Relaxed structures: P63/mmc Zr(0001) on P6/mmm YCu5(0001)

7 cells of Zr(0001) on 3 of YCu5(0001), with [1-540] along [1-100]; the film is strained by +1.0% and +1.0% in the plane and −0.6% along its normal. The learned potential PET-MAD placed the film on the substrate, for up to three pairs of terminations. DFT then relaxed up to 6 Å on each side of the interface, with the rest of the substrate held and the rest of the film rigid, and the same atoms of each slab alone.

The strained slab of P63/mmc Zr(0001) alone (Zr35), relaxed in r2SCAN+rVV10:
35
Lattice="0 8.6514 0 -7.4923 -4.3257 0 0 0 23.04" pbc="T T F"
Zr -5.454 -2.809 6.513
Zr -3.313 -0.337 6.514
Zr -6.524 0.281 6.513
Zr -1.173 2.135 6.514
Zr -4.384 2.753 6.512
Zr -2.243 5.225 6.513
Zr -0.102 7.696 6.513
Zr -6.901 -1.522 8.911
Zr -1.549 0.332 8.911
Zr -4.76 0.951 8.91
Zr -2.62 3.422 8.91
Zr -5.83 4.04 8.911
Zr -0.479 5.893 8.911
Zr -3.69 6.512 8.911
Zr -5.458 -2.761 11.519
Zr -3.317 -0.289 11.519
Zr -6.528 0.329 11.519
Zr -1.177 2.183 11.519
Zr -4.388 2.801 11.519
Zr -2.247 5.272 11.519
Zr -0.106 7.744 11.519
Zr -6.887 -1.53 14.118
Zr -1.536 0.324 14.118
Zr -4.747 0.941 14.118
Zr -2.606 3.413 14.118
Zr -5.817 4.031 14.118
Zr -0.465 5.885 14.118
Zr -3.676 6.503 14.118
Zr -5.471 -2.765 16.53
Zr -3.33 -0.293 16.53
Zr -6.541 0.325 16.53
Zr -1.189 2.179 16.53
Zr -4.4 2.797 16.53
Zr -2.26 5.269 16.53
Zr -0.119 7.74 16.53

The interface (Cu45Y9Zr35), relaxed in r2SCAN+rVV10:
89
Lattice="0 8.6514 0 -7.4923 -4.3257 0 0 0 35.84" pbc="T T F"
Cu -6.249 -2.165 6.69
Cu -3.749 -2.163 6.693
Cu -2.502 0.002 6.692
Cu -6.246 2.163 6.693
Cu -3.752 2.161 6.69
Cu -1.251 2.163 6.693
Cu -4.999 4.327 6.692
Cu -0.004 4.327 6.692
Cu -1.254 6.487 6.69
Cu -4.997 -2.882 8.636
Cu -7.491 -1.441 8.636
Cu -2.496 -1.441 8.636
Y -4.996 0 8.564
Y -0.001 0 8.564
Cu -2.499 1.444 8.636
Cu -4.994 2.885 8.636
Y -2.498 4.326 8.564
Cu -0.002 5.77 8.636
Cu -6.245 -2.163 10.621
Cu -3.747 -2.164 10.619
Cu -2.501 0 10.62
Cu -6.244 2.162 10.619
Cu -3.747 2.163 10.621
Cu -1.249 2.162 10.619
Cu -4.998 4.326 10.62
Cu -0.003 4.326 10.62
Cu -1.25 6.489 10.621
Y -2.5 4.325 12.438
Y -4.996 0 12.502
Y -7.487 4.325 12.493
Cu -4.989 -2.874 12.646
Cu -7.482 1.429 12.648
Cu -2.508 1.437 12.65
Cu -0.011 2.876 12.646
Cu -2.485 7.212 12.65
Cu -5.003 2.893 12.651
Cu -3.729 -2.127 14.631
Cu -7.463 -0.033 14.629
Cu -1.267 2.126 14.625
Cu -3.783 2.153 14.627
Cu -5.022 4.359 14.627
Cu -1.205 6.492 14.622
Cu -6.244 -2.159 14.677
Cu -2.492 -0.004 14.684
Cu -6.24 2.16 14.679
Y -2.5 4.324 16.078
Y -4.988 0.003 16.285
Y -7.486 4.323 16.276
Cu -2.654 1.549 16.796
Cu -0.162 2.809 16.782
Cu -4.969 3.062 16.796
Cu -0.014 5.576 16.794
Cu -4.843 5.849 16.788
Cu -2.328 7.094 16.789
Zr -3.557 -1.232 19.109
Zr -6.752 -0.636 19.122
Zr -1.399 1.191 19.107
Zr -4.632 1.814 19.125
Zr -2.474 4.32 19.139
Zr -5.726 4.914 19.116
Zr -0.332 6.825 19.118
Zr -7.13 -2.472 21.61
Zr -1.791 -0.604 21.614
Zr -4.993 -0.004 21.636
Zr -2.844 2.501 21.582
Zr -6.067 3.097 21.612
Zr -0.719 4.945 21.589
Zr -3.906 5.569 21.579
Zr -3.568 -1.238 24.169
Zr -6.779 -0.62 24.169
Zr -1.427 1.234 24.169
Zr -4.638 1.852 24.169
Zr -2.498 4.323 24.169
Zr -5.709 4.941 24.169
Zr -0.357 6.795 24.169
Zr -7.138 -2.479 26.768
Zr -1.786 -0.625 26.768
Zr -4.997 -0.008 26.768
Zr -2.856 2.464 26.768
Zr -6.067 3.082 26.768
Zr -0.716 4.936 26.768
Zr -3.927 5.554 26.768
Zr -3.581 -1.242 29.18
Zr -6.792 -0.624 29.18
Zr -1.44 1.23 29.18
Zr -4.651 1.848 29.18
Zr -2.51 4.32 29.18
Zr -5.721 4.938 29.18
Zr -0.37 6.792 29.18
